Relaxed structures: amorphous SiO2/HfO2 with an oxide layer of 75% Ho and 25% B

Each slab has the added oxide between SiO2 below and HfO2 above. Learned potentials melted, quenched and relaxed it. DFT then relaxed only its middle, for up to 12 steps.

A slab (B2Hf24Ho6O108Si24), relaxed in r2SCAN:
164
Lattice="10.5 0 0 0 10.5 0 0 0 29" pbc="T T F"
O 3.771 7.743 5.199
O 9.585 5.311 5.302
O 9.465 2.635 5.425
O 9.933 0.17 5.477
O 1.26 6.575 5.476
O 5.697 9.625 5.479
O 1.648 9.165 5.576
O 7.476 1.032 5.839
Si 2.315 7.725 5.895
O 9.752 8.157 5.855
Si 10.224 6.617 6.04
O 6.062 6.858 5.97
Si 5.131 8.196 5.986
Si 9.016 1.282 6.193
O 4.958 1.707 6.176
Si 9.757 3.975 6.23
Si 0.182 9.459 6.192
Si 6.038 0.501 6.302
O 5.662 4.224 6.544
O 0.708 3.971 6.947
Si 4.71 3.021 7.114
O 3.136 3.356 7.142
Si 5.891 5.716 7.144
O 8.655 4.036 7.419
O 2.402 7.455 7.505
O 9.818 6.382 7.612
O 4.741 8.423 7.556
O 9.345 1.273 7.814
O 0.458 9.829 7.768
O 6.136 0.165 7.862
Si 1.774 3.389 8.012
O 4.539 5.926 8.035
O 7.151 5.95 8.133
Si 8.667 5.42 8.253
Si 3.788 7.325 8.312
O 1.317 1.88 8.443
Si 0.189 0.711 8.602
O 5.104 2.772 8.658
Si 5.58 1.187 9.126
O 1.586 4.477 9.215
O 9.361 4.95 9.68
O 4.328 0.369 9.807
O 3.655 7.564 9.875
O 10.228 0.49 10.1
Si 0.356 4.622 10.3
O 6.553 1.514 10.413
O 10.46 8.456 10.656
O 8.052 9.44 10.879
Si 9.619 9.82 10.987
O 0.526 3.221 11.124
O 6.045 7.834 11.205
Si 3.76 0.224 11.337
O 0.553 5.896 11.316
Si 4.439 7.639 11.283
O 2.391 1.122 11.431
O 3.046 3.764 11.59
Si 10.242 7.228 11.707
O 5.604 3.597 11.769
O 3.819 9.126 11.833
Si 6.051 2.033 11.89
Si 1.876 2.661 11.907
O 8.605 7.051 11.87
Si 7.454 8.277 11.892
O 4.256 6.154 11.977
O 4.822 0.991 12.348
Si 4.303 4.506 12.315
O 9.864 10.292 12.523
O 7.097 1.712 13.097
O 0.328 7.844 13.125
O 7.312 8.738 13.414
O 1.554 2.638 13.455
Si 0.049 9.413 13.668
O 4.344 4.322 13.891
O 1.475 9.993 14.147
B 7.157 1.929 14.467
O 7.376 3.219 14.874
Ho 5.245 10.063 14.961
Ho 1.744 1.431 15.096
O 9.814 9.108 15.062
Ho 8.146 7.676 15.276
O 3.609 8.526 15.334
O 6.944 0.951 15.395
O 5.855 7.962 15.376
Ho 5.587 4.485 15.563
B 4.556 7.548 15.561
O 3.771 0.987 15.7
Ho 1.434 8.259 15.71
Ho 9.124 3.93 15.924
O 7.383 5.676 15.911
O 4.14 6.292 15.94
O 10.471 6.443 16.002
O 10.427 2.117 16.055
O 1.455 10.063 17.169
O 5.475 10.206 17.368
O 8.396 7.808 17.498
O 2.028 2.109 17.646
O 5.388 2.337 17.564
O 8.444 2.635 17.56
O 1.986 4.939 17.638
O 8.839 10.476 17.643
Hf 3.785 1.026 17.733
O 5.41 4.939 17.702
O 1.975 7.492 17.689
Hf 0.083 0.989 17.806
Hf 7.103 1.01 17.816
O 8.995 5.131 17.818
O 5.399 7.427 17.925
Hf 0.324 6.103 17.966
Hf 3.684 6.174 18.059
Hf 7.124 6.212 18.051
Hf 8.796 8.944 19.149
O 3.54 9.983 19.082
Hf 1.956 3.526 19.161
Hf 5.413 3.554 19.239
Hf 1.794 8.9 19.171
Hf 5.352 8.906 19.192
Hf 8.878 3.652 19.267
O 0.123 9.996 19.398
O 7.051 10.044 19.35
O 0.049 2.166 19.503
O 0.24 4.641 19.459
O 3.663 4.701 19.487
O 7.135 4.749 19.507
O 0.058 7.464 19.51
O 3.716 2.166 19.604
O 7.084 2.165 19.627
O 3.562 7.483 19.679
O 7.202 7.494 19.706
O 1.864 3.334 21.3
O 5.37 3.333 21.294
O 8.868 3.334 21.297
O 1.869 8.585 21.311
O 5.371 8.586 21.311
O 8.873 8.588 21.312
O 1.868 0.807 21.498
O 5.369 0.806 21.497
O 8.869 0.807 21.505
O 1.87 6.059 21.498
O 5.37 6.059 21.494
O 8.869 6.062 21.499
Hf 0.118 1.925 21.786
Hf 3.619 1.923 21.781
Hf 7.119 1.922 21.782
Hf 0.12 7.177 21.793
Hf 3.62 7.176 21.791
Hf 7.119 7.177 21.791
Hf 1.869 4.588 22.884
Hf 5.369 4.586 22.879
Hf 8.867 4.586 22.883
Hf 1.869 9.841 22.893
Hf 5.368 9.84 22.894
Hf 8.869 9.839 22.897
O 3.62 3.295 23.25
O 0.12 0.489 23.319
O 3.619 0.49 23.315
O 7.115 0.488 23.318
O 0.115 3.294 23.258
O 7.118 3.292 23.251
O 0.119 5.735 23.312
O 3.621 5.735 23.312
O 7.117 5.733 23.312
O 0.122 8.546 23.268
O 3.619 8.547 23.265
O 7.12 8.544 23.266

A slab (B2Hf24Ho6O108Si24), relaxed in r2SCAN:
164
Lattice="10.5 0 0 0 10.5 0 0 0 29" pbc="T T F"
O 0.125 0.099 5.242
O 0.422 7.996 5.299
O 2.744 9.601 5.449
O 8.546 9.056 5.545
O 8.246 1.367 5.666
Si 1.164 9.407 5.707
O 8.871 6.288 5.809
Si 9.131 0.048 5.948
O 7.656 3.997 5.85
Si 9.46 7.758 6.029
O 4.395 0.877 6.398
O 6.388 6.367 6.386
O 4.925 8.612 6.463
Si 7.702 5.45 6.585
Si 3.871 9.848 6.633
Si 7.792 2.586 6.656
O 3.899 6.18 7.106
Si 5.206 7.167 7.146
O 3.931 3.467 7.21
O 6.352 2.299 7.309
O 1.158 9.436 7.319
Si 4.771 2.083 7.441
O 9.299 10.493 7.578
O 9.624 7.905 7.665
O 8.867 2.793 7.867
Si 3.706 4.853 8.041
Si 10.282 9.322 8.125
O 7.91 5.144 8.19
O 3.472 9.816 8.221
O 2.251 5.004 8.74
O 5.641 7.363 8.711
O 4.45 1.598 8.955
Si 8.786 3.986 8.978
O 10.17 4.824 8.997
O 4.928 4.868 9.13
Si 3.692 0.249 9.545
O 1.238 2.819 9.594
Si 1.076 4.419 9.61
O 10.419 9.497 9.71
Si 5.528 6.211 9.85
O 2.283 0.635 10.324
O 8.54 3.37 10.444
O 4.56 9.892 10.636
O 6.843 6.018 10.737
O 4.249 6.737 10.734
Si 1.632 2.023 10.936
O 1.083 7.575 11.043
O 1.054 4.947 11.144
Si 10.478 8.731 11.106
O 9.055 8.203 11.629
O 0.156 2.275 11.874
Si 9.002 2.772 11.913
O 2.639 2.659 11.98
Si 1.129 6.283 12.031
Si 5.109 9.463 12.104
O 6.639 9.031 12.195
Si 4.043 6.678 12.306
O 0.305 9.884 12.276
O 8.253 1.436 12.355
Ho 8.045 6.29 12.387
O 2.55 6.285 12.774
O 8.697 4.039 12.938
O 4.983 5.515 12.902
O 4.287 8.214 12.862
Ho 8.379 9.918 12.942
O 4.901 0.267 13.062
O 10.427 6.291 13.105
O 2.346 0.59 13.656
Si 1.186 9.935 13.67
Ho 1.575 2.816 13.787
O 1.714 8.484 13.989
B 5.419 5.48 14.237
Si 3.92 0.583 14.287
O 6.655 6.282 14.284
O 2.78 4.245 14.597
O 8.666 8.38 14.611
O 0.056 0.041 14.708
O 4.181 2.084 14.819
O 5.837 4.182 14.759
O 9.786 2.426 15.083
O 4.28 6.03 15.143
Ho 0.144 7.247 15.089
Ho 8.196 3.823 15.207
B 3.033 5.374 15.169
O 3.968 10.046 15.455
Si 5.323 2.9 15.618
Ho 3.431 8.085 15.649
O 8.97 5.857 15.741
Si 0.1 1.255 15.834
O 6.732 2.085 15.779
Hf 7.545 7.295 15.769
O 2.014 6.058 15.891
O 1.558 1.976 15.999
O 1.266 8.625 16.416
O 5.857 8.178 16.556
O 5.109 3.283 17.201
O 10.363 0.843 17.382
O 8.09 3.559 17.588
O 8.224 7.891 17.633
O 5.371 0.394 17.817
O 7.901 0.392 17.815
O 2.787 3.893 17.839
O 3.099 7.471 17.843
Hf 6.696 2.065 17.964
Hf 1.769 5.645 17.963
O 2.465 0.371 18.107
Hf 1.509 2.267 18.126
O 0.315 4.242 18.125
Hf 6.643 9.303 18.051
Hf 1.542 9.016 18.275
O 0.455 7.037 18.553
Hf 9.18 3.846 19.235
O 5.287 5.599 19.198
Hf 9.296 0.516 19.29
Hf 4.244 3.884 19.267
Hf 4.066 0.417 19.352
Hf 9.196 7.551 19.352
O 10.431 9.353 19.386
O 0.019 2.143 19.526
O 5.337 2.224 19.547
Hf 4.262 7.254 19.469
O 5.301 8.97 19.469
O 2.809 2.203 19.789
O 7.968 2.162 19.78
O 2.735 5.674 19.792
O 8.451 5.689 19.756
O 7.945 9.206 19.834
O 2.84 9.095 19.89
O 3.946 0.419 21.469
O 9.198 0.42 21.48
O 3.946 3.926 21.474
O 9.197 3.923 21.482
O 3.946 7.419 21.471
O 9.199 7.417 21.481
O 1.419 0.419 21.667
O 6.671 0.42 21.671
O 1.417 3.923 21.661
O 6.672 3.921 21.671
O 1.416 7.416 21.667
O 6.67 7.421 21.673
Hf 2.535 2.172 21.949
Hf 7.788 2.17 21.961
Hf 2.537 5.67 21.953
Hf 7.788 5.672 21.965
Hf 2.534 9.168 21.951
Hf 7.786 9.171 21.963
Hf 5.197 0.419 23.055
Hf 10.454 0.418 23.062
Hf 5.2 3.92 23.058
Hf 10.454 3.919 23.062
Hf 5.196 7.42 23.059
Hf 10.451 7.417 23.065
O 3.903 2.171 23.423
O 9.158 2.17 23.436
O 3.902 5.679 23.432
O 9.156 5.676 23.441
O 3.903 9.171 23.424
O 9.159 9.172 23.434
O 1.101 2.172 23.478
O 6.345 2.17 23.482
O 1.1 5.665 23.485
O 6.344 5.668 23.486
O 1.101 9.167 23.484
O 6.345 9.171 23.487

A slab (B2Hf24Ho6O108Si24), relaxed in r2SCAN:
164
Lattice="10.5 0 0 0 10.5 0 0 0 29" pbc="T T F"
O 7.008 1.477 5.352
O 7.602 4.289 5.385
O 7.91 9.407 5.438
O 3.692 1.853 5.552
O 8.846 6.849 5.611
O 3.615 4.779 5.653
O 2.352 7.379 5.728
O 5.194 10.15 5.756
O 0.074 8.82 5.961
Si 6.789 10.482 5.997
Si 7.038 2.917 6.122
O 2.514 9.981 6.054
Si 9.007 8.393 6.163
Si 3.836 0.393 6.306
Si 3.943 3.288 6.307
Si 7.943 5.652 6.258
Si 1.629 8.667 6.449
Si 2.973 6.073 6.475
O 6.534 6.389 6.57
O 5.534 3.272 6.663
O 1.665 5.462 7.226
O 8.116 2.613 7.288
O 2.869 3.189 7.537
O 4.109 6.675 7.481
O 8.678 5.124 7.621
O 6.96 10.434 7.617
O 0.127 3.354 7.84
O 8.649 8.45 7.762
O 3.984 0.674 7.912
Si 5.672 6.67 7.901
Si 1.584 4.051 8.005
Si 9.042 3.619 8.136
O 1.655 8.47 8.075
Si 7.398 9.168 8.537
O 6.181 8.06 8.597
O 5.913 5.393 8.869
Si 3.636 0.38 9.465
O 1.754 4.34 9.584
Si 1.511 8.91 9.611
O 8.739 3.506 9.712
O 2.085 10.436 9.672
O 4.549 9.649 10.049
O 7.938 9.602 9.967
O 0.032 8.898 10.233
O 2.6 7.93 10.36
O 3.785 1.673 10.456
Si 6.027 5.663 10.491
O 5.244 7.091 10.768
Si 4.132 8.264 10.813
O 7.59 5.529 10.937
Si 9.224 9.573 10.984
Si 1.332 4.23 11.127
Si 8.715 4.3 11.144
O 5.109 4.642 11.357
O 10.316 4.758 11.368
O 9.467 0.496 11.627
O 1.557 2.656 11.613
Si 2.979 1.895 11.855
O 2.49 5.071 11.944
O 8.749 8.509 12.149
O 8.292 3.434 12.399
O 4.02 8.549 12.406
Si 3.956 4.613 12.481
O 2.955 0.507 12.673
O 3.807 2.964 12.834
Si 3.06 9.504 13.283
Ho 8.977 1.627 13.378
O 1.558 8.93 13.468
Si 8.329 8.813 13.666
O 4.362 5.182 13.945
O 7.844 10.302 14.075
O 0.208 0.597 14.305
O 7.349 7.74 14.365
Si 0.543 9.549 14.583
O 10.261 3.186 14.694
O 9.691 8.646 14.656
O 3.83 9.394 14.692
O 1.984 4.154 14.796
B 0.601 4.25 14.862
O 5.472 2.041 15.108
Hf 3.821 3.349 15.123
Ho 5.434 7.314 15.169
O 7.799 2.503 15.397
O 0.106 5.435 15.355
O 2.962 1.615 15.608
Ho 8.546 4.529 15.711
B 6.685 1.931 15.829
Hf 4.624 0.259 15.928
O 6.544 5.481 15.986
O 1.258 9.638 16.037
Ho 0.772 1.545 16.237
O 5.874 9.201 16.199
Ho 8.061 9.17 16.507
Ho 1.974 5.541 16.72
O 6.49 1.07 16.903
O 3.81 4.158 16.942
O 9.427 0.345 17.115
O 0.924 3.602 17.211
O 4.638 7.046 17.34
O 9.876 7.829 17.515
O 2.176 7.5 17.649
O 7.466 7.369 17.692
O 4.074 0.31 17.823
O 8.839 4.136 17.789
Hf 6.179 5.883 17.925
Hf 0.917 9.01 17.94
O 1.105 0.593 18.338
O 6.024 3.878 18.495
O 7.657 9.707 18.764
Hf 6.031 0.38 18.861
O 2.322 5.199 18.908
Hf 9.236 0.527 19.079
Hf 0.693 3.946 19.081
Hf 3.965 3.894 19.067
Hf 3.644 7.61 19.093
Hf 8.85 7.272 19.174
Hf 2.851 0.67 19.385
O 7.504 1.707 19.37
O 2.317 2.65 19.404
Hf 7.854 3.737 19.402
O 2.345 9.173 19.494
O 7.485 5.752 19.603
O 4.754 1.938 19.705
O 9.996 2.384 19.726
O 10.191 5.713 19.688
O 4.726 5.814 19.656
O 4.989 9.194 19.675
O 10.065 9.174 19.686
O 8.857 0.442 21.339
O 3.607 0.46 21.34
O 8.857 3.943 21.334
O 3.608 3.953 21.333
O 8.857 7.446 21.337
O 3.607 7.462 21.336
O 0.886 0.453 21.535
O 6.137 0.451 21.532
O 0.886 3.95 21.535
O 6.136 3.95 21.529
O 0.884 7.455 21.536
O 6.136 7.454 21.531
Hf 5.021 2.201 21.818
Hf 10.272 2.2 21.82
Hf 5.024 5.702 21.814
Hf 10.274 5.699 21.82
Hf 5.02 9.203 21.822
Hf 10.27 9.202 21.823
Hf 7.606 0.446 22.923
Hf 2.357 0.455 22.926
Hf 7.609 3.945 22.919
Hf 2.362 3.953 22.921
Hf 7.607 7.446 22.922
Hf 2.359 7.456 22.923
O 3.655 2.209 23.295
O 6.46 2.199 23.346
O 8.901 2.194 23.292
O 1.217 5.705 23.346
O 3.658 5.706 23.287
O 6.464 5.699 23.343
O 8.906 5.69 23.292
O 3.652 9.207 23.297
O 6.459 9.199 23.35
O 8.901 9.191 23.297
O 1.212 2.205 23.351
O 1.21 9.207 23.352

A slab (B2Hf24Ho6O108Si24), relaxed in r2SCAN:
164
Lattice="10.5 0 0 0 10.5 0 0 0 29" pbc="T T F"
O 0.666 5.363 5.232
O 9.705 2.914 5.314
O 2.442 7.147 5.602
O 10.183 0.298 5.741
O 4.953 0.424 5.673
O 7.594 1.298 5.752
O 0.193 8.203 5.838
O 2.316 9.972 5.839
Si 10.303 4.247 6.048
Si 9.18 1.547 6.091
O 4.221 5.457 6.08
Si 0.956 6.766 6.056
O 5.508 2.968 6.208
O 6.653 5.391 6.346
O 4.506 8.368 6.301
Si 0.749 9.684 6.304
Si 6.073 1.426 6.355
Si 3.874 9.891 6.375
O 9.153 5.271 6.506
Si 3.725 6.947 6.538
Si 5.353 4.503 6.725
O 0.578 3.699 7.369
Si 7.882 5.614 7.351
O 9.308 1.839 7.689
O 0.909 6.389 7.655
O 6.154 0.969 7.92
O 0.769 9.697 7.938
O 3.804 10.355 7.94
O 7.91 7.113 8.002
O 3.369 6.848 8.134
O 5.13 4.514 8.346
Si 10.492 2.656 8.464
O 7.689 4.542 8.572
O 1.204 1.643 8.842
Si 2.011 6.292 8.84
Si 4.909 0.551 8.889
Si 0.87 0.101 9.304
Si 6.314 4.782 9.411
O 2.234 4.827 9.551
Si 7.716 7.155 9.616
O 4.447 1.852 9.734
O 9.866 3.318 9.774
O 6.326 6.324 9.921
O 7.696 8.697 10.003
O 5.473 10.002 9.954
O 9.907 0.067 10.051
O 1.445 7.223 10.055
O 8.896 6.402 10.402
O 1.906 10.267 10.507
O 6.197 3.727 10.597
Si 6.653 9.513 10.915
Si 4.982 2.735 10.985
Si 2.346 4.392 11.125
Si 10.103 3.25 11.368
O 7.601 0.254 11.502
Si 9.247 0.322 11.492
O 3.688 3.585 11.489
O 1.204 3.336 11.585
Si 1.387 7.069 11.682
O 9.464 1.877 11.967
O 2.299 5.748 12.011
Si 9.056 6.041 11.989
O 9.362 4.444 12.09
O 6.121 8.608 12.095
Si 2.338 9.966 12.062
O 5.475 2.002 12.304
O 2.034 8.386 12.314
O 3.901 10.242 12.27
O 10.443 6.829 12.36
O 9.808 9.815 12.63
O 7.771 6.309 12.857
O 1.78 0.388 13.306
Hf 4.971 9.086 13.624
Ho 7.191 1.707 13.653
Ho 3.67 1.954 13.733
B 9.713 10.082 14.003
O 5.646 0.249 14.303
O 8.874 0.549 14.447
O 4.465 3.791 14.485
O 7.875 3.626 14.61
Ho 6.803 5.68 14.63
O 3.256 8.752 14.735
O 2.003 3.071 14.877
O 5.929 7.831 14.913
O 10.466 9.4 14.945
Hf 1.894 10.143 15.323
O 3.514 0.855 15.711
O 8.318 6.851 15.666
O 6.366 2.138 15.81
O 0.765 1.314 15.917
B 1.454 2.494 15.993
Hf 3.312 4.335 16.003
Si 7.55 3.171 16.144
O 2.095 6.014 16.141
O 4.901 5.797 16.198
O 7.285 10.202 16.422
Ho 3.577 7.505 16.51
Hf 7.142 8.233 16.542
Hf 5.41 0.492 16.57
Ho 10.321 6.788 16.559
Ho 9.397 0.406 16.811
O 10.088 4.724 16.751
O 7.228 4.575 16.931
O 8.609 2.473 17.159
O 1.83 3.111 17.178
O 1.798 9.166 17.187
O 5.11 9.01 17.302
O 9.052 8.709 17.432
O 4.489 3.641 17.584
Hf 5.614 5.271 18.112
Hf 9.076 4.367 18.274
O 6.811 7.088 18.255
O 5.622 1.072 18.392
O 0.389 1.013 18.577
O 4.234 6.66 18.626
O 9.403 6.318 18.66
Hf 1.613 9.998 19.062
O 2.929 1.195 19.242
Hf 1.514 2.67 19.205
Hf 4.717 2.504 19.337
Hf 8.665 8.039 19.322
Hf 5.096 8.321 19.287
O 6.338 3.992 19.547
O 10.353 3.77 19.654
O 10.354 9.088 19.741
O 3.349 9.151 19.741
O 3.147 3.774 19.791
O 6.912 9.093 19.781
O 1.515 2.587 21.414
O 5.017 2.585 21.409
O 8.516 2.589 21.409
O 1.523 7.838 21.396
O 5.017 7.836 21.407
O 8.517 7.838 21.4
O 1.523 5.113 21.598
O 5.02 5.112 21.599
O 8.52 5.116 21.597
O 1.521 10.368 21.593
O 5.022 10.364 21.606
O 8.519 10.366 21.6
Hf 3.271 3.997 21.893
Hf 6.77 3.999 21.888
Hf 10.269 4.001 21.894
Hf 3.269 9.25 21.885
Hf 6.771 9.251 21.89
Hf 10.27 9.253 21.879
Hf 1.519 1.332 22.994
Hf 5.021 1.336 22.995
Hf 8.52 1.337 22.993
Hf 1.523 6.59 22.982
Hf 5.021 6.583 22.99
Hf 8.521 6.588 22.985
O 10.271 7.884 23.35
O 3.266 0.187 23.413
O 6.773 0.187 23.421
O 10.272 0.189 23.41
O 3.27 2.629 23.369
O 6.768 2.63 23.364
O 10.263 2.633 23.371
O 3.272 5.439 23.415
O 6.771 5.437 23.413
O 10.272 5.444 23.412
O 3.265 7.881 23.36
O 6.773 7.879 23.362

A slab (B2Hf24Ho6O108Si24), relaxed in r2SCAN:
164
Lattice="10.5 0 0 0 10.5 0 0 0 29" pbc="T T F"
O 9.567 7.525 5.115
O 6.724 8.22 5.094
O 1.742 6.793 5.571
O 4.538 7.1 5.615
Si 8.147 7.855 5.883
Si 5.357 8.448 6.032
Si 0.199 6.823 6.093
O 7.968 3.675 6.264
O 10.166 5.298 6.343
Si 3.17 6.574 6.343
O 4.016 9.436 6.374
O 5.403 3.307 6.544
O 6.979 1.038 6.556
O 3.407 5.007 6.595
O 7.877 6.436 6.728
O 8.493 9.266 6.665
Si 6.842 2.643 6.892
Si 8.683 5.002 6.949
O 6.141 8.973 7.389
Si 7.304 10.127 7.377
Si 4.506 4.257 7.51
O 0.11 7.643 7.495
O 3.148 7.397 7.748
Si 3.329 9.028 7.823
O 1.824 9.548 8.072
O 5.345 5.358 8.424
O 6.963 2.756 8.502
O 3.683 3.305 8.522
O 8.854 4.557 8.523
Si 0.592 8.653 8.659
O 7.638 0.006 8.903
O 9.391 1.949 9.149
O 4.172 9.455 9.138
O 10.077 9.801 9.142
Si 8.374 3.193 9.252
Si 9.024 0.436 9.632
O 1.987 5.25 9.564
Si 2.993 3.991 9.863
Si 5.388 5.636 10.026
O 0.804 7.659 9.984
O 5.364 7.215 10.355
O 2.228 2.868 10.714
O 4.197 4.742 10.694
O 6.75 5.188 10.712
Si 1.263 6.192 10.688
Si 4.149 9.854 10.684
O 8.348 3.299 10.842
O 3.96 0.95 11.088
O 8.759 0.495 11.222
O 5.687 9.639 11.181
O 0.124 5.145 11.3
Si 6.072 8.093 11.543
O 3.125 8.981 11.482
O 7.703 7.97 11.605
Si 2.588 1.677 11.764
Si 7.363 4.147 11.78
O 1.442 0.62 12.046
O 2.057 6.702 11.983
Ho 1.253 8.978 12.412
O 6.337 3.204 12.496
Si 9.931 5.396 12.744
O 9.98 7.06 12.721
Si 8.552 0.232 12.805
O 8.316 5.04 12.768
Si 8.65 7.956 12.928
Ho 5.449 1.324 12.959
O 5.451 7.657 12.957
O 9.481 9.387 13.047
O 3.327 2.347 13.057
O 7.084 10.294 13.274
Ho 3.519 6.832 13.616
O 8.971 1.436 13.78
O 4.641 10.189 14.13
O 10.301 4.871 14.212
O 7.871 7.489 14.235
O 2.462 8.741 14.247
O 2.599 5.016 14.378
O 5.334 2.772 14.944
Hf 3.28 3.253 14.925
Ho 6.136 8.665 14.927
Si 3.317 9.933 15.029
O 7.689 3.212 15.18
O 2.616 0.874 15.303
Si 8.446 1.743 15.323
B 6.365 3.583 15.313
Ho 8.492 5.63 15.402
O 4.898 6.755 15.393
O 6.339 4.898 15.774
O 10.248 7.048 15.809
O 7.433 0.658 15.985
O 0.343 9.965 16.006
O 9.73 2.057 16.187
O 1.794 3.139 16.211
Ho 1.05 5.262 16.151
B 5.124 5.664 16.268
O 4.029 9.241 16.343
O 4.106 4.578 16.37
Hf 0.994 1.253 16.638
O 7.785 8.531 16.735
Hf 9.923 8.6 16.978
O 9.371 5.165 17.336
O 5.302 6.07 17.722
Hf 7.199 10.148 17.808
O 5.379 0.692 17.947
O 2.296 0.233 18
O 2.182 5.563 18.014
O 9.125 10.359 18.193
Hf 4.002 9.65 18.319
Hf 3.978 4.439 18.4
O 0.535 2.124 18.522
O 0.547 7.948 18.51
O 5.747 3.513 18.744
O 5.943 8.758 18.768
Hf 8.998 5.062 19.248
O 3.513 7.997 19.307
O 3.402 2.783 19.357
O 8.627 3.207 19.361
Hf 1.805 6.829 19.482
Hf 5.523 6.94 19.523
Hf 2.009 1.363 19.64
Hf 9.278 1.38 19.553
Hf 5.427 1.836 19.597
O 7.255 0.716 19.835
O 7.261 5.901 19.943
O 3.862 0.332 20.1
O 0.28 5.516 20.095
O 3.935 5.613 20.067
O 0.356 0.32 20.237
O 2.047 1.625 21.745
O 5.558 1.626 21.742
O 9.052 1.632 21.742
O 2.055 6.874 21.737
O 5.55 6.877 21.739
O 9.051 6.879 21.736
O 2.053 4.345 21.933
O 5.551 4.347 21.929
O 9.052 4.352 21.937
O 2.05 9.597 21.934
O 5.551 9.599 21.939
O 9.05 9.602 21.933
Hf 0.3 0.217 22.226
Hf 3.8 0.211 22.225
Hf 7.301 0.217 22.227
Hf 0.303 5.464 22.22
Hf 3.802 5.463 22.22
Hf 7.3 5.466 22.219
Hf 2.051 2.878 23.328
Hf 5.552 2.88 23.324
Hf 9.051 2.879 23.328
Hf 2.05 8.125 23.323
Hf 5.55 8.126 23.326
Hf 9.05 8.129 23.321
O 0.298 1.584 23.703
O 3.803 1.583 23.694
O 7.305 1.585 23.702
O 7.299 4.028 23.749
O 0.303 6.833 23.691
O 3.801 6.83 23.695
O 7.3 6.834 23.694
O 0.299 9.274 23.75
O 0.302 4.027 23.751
O 3.802 4.024 23.75
O 3.798 9.273 23.753
O 7.301 9.275 23.752

A slab (B2Hf24Ho6O108Si24), relaxed in r2SCAN:
164
Lattice="10.5 0 0 0 10.5 0 0 0 29" pbc="T T F"
O 8.241 4.316 5.149
O 5.349 4.508 5.282
O 0.232 5.026 5.268
O 10.277 2.437 5.671
O 2.716 5.594 5.682
O 0.695 7.567 5.739
Si 9.689 3.949 5.855
O 0.072 10.287 5.917
Si 6.854 4.629 5.964
O 8.18 1.117 6.111
Si 1.188 6.043 6.086
O 2.595 9.152 6.098
Si 3.985 4.705 6.207
O 5.634 1.477 6.331
O 3.477 3.138 6.446
Si 0.996 9.025 6.405
Si 9.772 1.103 6.469
O 6.851 6.189 6.473
O 5.046 8.304 6.91
Si 7.044 1.832 7.026
Si 4.295 1.884 7.143
O 6.988 3.467 7.115
Si 3.743 9.258 7.247
Si 5.669 6.847 7.413
O 3.729 0.395 7.46
O 9.613 4.097 7.482
O 4.532 5.652 7.458
O 0.929 5.877 7.697
O 0.747 9.041 8.016
O 9.845 1.242 8.12
O 7.288 1.22 8.522
O 4.702 2.615 8.527
Si 10.188 5.199 8.52
O 3.22 8.6 8.64
O 8.946 6.193 8.805
O 6.398 7.083 8.838
Si 8.694 1.06 9.262
Ho 10.038 8.071 9.375
O 0.468 4.79 9.892
O 8.643 9.996 9.889
Si 4.633 2.723 10.126
Si 7.134 6.33 10.102
Si 2.488 8.957 10.084
O 3.656 4.009 10.217
O 1.887 0.009 10.382
O 8.693 2.231 10.381
O 7.778 4.83 10.388
O 1.338 7.879 10.406
O 6.104 2.862 10.769
O 8.047 7.612 10.788
O 5.729 6.096 10.941
O 3.936 1.504 10.962
Si 7.628 3.345 10.992
Hf 2.043 4.508 11.072
O 3.658 8.881 11.21
Si 7.78 9.216 11.164
O 6.188 9.417 11.168
Si 2.398 1.182 11.406
O 1.616 2.614 11.435
Si 4.949 8.961 12.134
O 3.256 5.717 12.165
Si 4.845 6.06 12.284
O 8.511 9.743 12.447
O 8.036 3.367 12.549
O 5.119 7.545 12.908
O 2.152 0.655 12.955
O 0.481 8.611 13.089
O 5.597 5.026 13.283
B 0.34 7.412 13.387
O 4.858 9.992 13.367
Ho 9.942 0.004 13.786
O 0.116 6.218 13.764
Si 8.034 3.167 14.136
Si 2.257 0.902 14.579
O 8.686 1.744 14.564
O 6.489 3.071 14.736
Si 5.488 4.413 14.765
O 1.69 2.367 14.94
O 8.765 4.389 14.879
Si 4.608 9.856 14.969
O 3.952 4.046 15.057
O 3.728 0.72 15.229
O 1.264 10.305 15.232
O 8.836 9.694 15.384
O 3.852 8.528 15.529
Hf 9.639 5.92 15.709
B 9.074 8.424 15.739
O 8.115 7.426 15.777
O 5.986 9.88 15.797
O 5.994 5.395 15.938
O 10.379 7.913 15.944
Ho 7.39 0.955 16.23
Hf 2.432 3.652 16.222
O 0.91 5.035 16.435
Ho 1.906 8.651 16.64
Ho 5.854 7.532 16.653
O 6.62 2.432 17.737
O 3.747 3.181 17.691
O 9.229 5.784 17.712
O 3.988 6.317 17.702
O 8.747 0.263 17.765
O 1.305 2.713 17.802
Ho 5.548 4.496 18.033
O 3.497 9.834 18.125
O 0.8 9.886 18.06
O 9.296 2.854 18.152
Hf 0.044 1.185 18.375
Hf 0.071 4.412 18.357
O 6.583 6.495 18.38
O 6.574 9.09 18.372
O 1.752 7.745 18.957
O 1.786 4.716 19.346
Hf 7.705 2.485 19.42
Hf 3.099 6.331 19.427
Hf 8.183 9.787 19.426
Hf 5.108 9.962 19.368
Hf 2.852 2.811 19.466
Hf 8.126 6.121 19.486
O 7.039 4.324 19.636
Hf 2.16 9.661 19.583
O 1.509 1.145 19.797
O 6.726 0.68 19.867
O 8.998 7.998 19.921
O 9.347 0.994 20.041
O 4.091 1.129 20.007
O 4.194 4.488 19.979
O 9.579 4.708 20.057
O 4.165 8.226 20.055
O 2.88 2.802 21.649
O 8.129 2.796 21.649
O 2.879 6.297 21.649
O 8.128 6.3 21.649
O 2.878 9.796 21.648
O 8.128 9.798 21.65
O 0.159 2.797 21.845
O 5.407 2.797 21.847
O 0.157 6.293 21.846
O 5.407 6.299 21.844
O 0.155 9.796 21.845
O 5.408 9.798 21.846
Hf 4.296 1.047 22.13
Hf 9.544 1.047 22.131
Hf 4.294 4.548 22.132
Hf 9.544 4.545 22.132
Hf 4.294 8.048 22.131
Hf 9.543 8.044 22.131
Hf 1.632 2.796 23.235
Hf 6.881 2.797 23.236
Hf 1.631 6.294 23.235
Hf 6.88 6.298 23.234
Hf 1.63 9.795 23.232
Hf 6.882 9.797 23.236
O 2.928 1.049 23.6
O 8.178 1.05 23.607
O 8.175 4.548 23.604
O 2.927 4.55 23.607
O 2.928 8.047 23.606
O 8.179 8.047 23.607
O 0.486 1.047 23.658
O 5.736 1.047 23.661
O 0.484 4.545 23.662
O 5.734 4.549 23.659
O 0.487 8.045 23.655
O 5.737 8.05 23.658
